Relaxed surfaces of La6Rh3Te (P21/m)

Miller indices refer to the conventional cell with roughly a = 12.2 Å, b = 4.2 Å, c = 12.5 Å, beta = 107.5°. A slab's termination, or an adsorbate's site, needn't be the most stable one. Unless it was free, the lattice is the bulk crystal's, which may come from another functional.

A (21-1) slab (36 La, 18 Rh and 6 Te atoms), relaxed in r2SCAN+rVV10 with the first 26 atoms held:
60
Lattice="13.0442 0 0 6.3158 13.3657 0 0 0 26.9525" pbc="T T F"
La 6.278 1.443 11.447
La 9.665 12.525 11.362
Rh 4.54 6.609 11.694
Rh 17.576 10.833 11.806
La 9.522 2.634 12.053
La 12.451 4.918 12.138
Rh 3.565 1.956 12.228
Te 13.311 8.256 12.427
Rh 9.616 5.268 13.063
La 13.209 11.528 13.139
La 3.304 4.517 13.422
La 0.829 1.598 13.53
La 6.621 6.566 13.492
La 16.568 8.716 13.459
La 6.926 10.765 13.494
La 16.873 12.915 13.461
La 10.285 7.952 13.814
Rh 7.562 0.847 13.89
Te 10.183 11.225 14.526
Rh 13.613 4.159 14.725
La 4.727 1.197 14.814
La 7.656 3.481 14.9
Rh 5.918 8.648 15.146
Rh 18.954 12.871 15.259
La 10.9 4.672 15.505
La 13.829 6.956 15.591
La 7.488 1.002 8.236
La 10.919 3.056 8.711
Rh 15.638 8.96 8.731
Te 11.867 6.32 8.98
Rh 9.79 0.751 9.683
Rh 8.011 3.26 9.719
La 12.034 9.667 9.735
La 15.07 6.984 9.905
La 18.705 12.957 10.013
La 5.376 4.508 10.147
La 5.323 8.851 10.095
La 15.372 11.455 10.076
La 1.876 2.586 10.154
La 8.953 5.983 10.45
Rh 12.37 12.103 10.37
Te 8.832 9.292 10.859
Rh 12.294 2.165 11.092
Rh 4.883 3.95 15.861
Te 14.662 10.189 16.093
La 8.224 0.132 16.503
Rh 11.123 7.377 16.583
La 11.802 1.608 16.805
La 2.258 3.529 16.799
La 4.789 6.524 16.939
La 8.122 8.026 16.877
La 5.127 10.63 16.857
La 8.424 12.497 17.048
Rh 9.167 2.855 17.234
La 11.459 9.813 17.218
Rh 7.388 5.364 17.27
Te 11.627 13.161 17.973
La 6.259 3.059 18.242
Rh 7.856 10.521 18.222
La 9.69 5.113 18.716
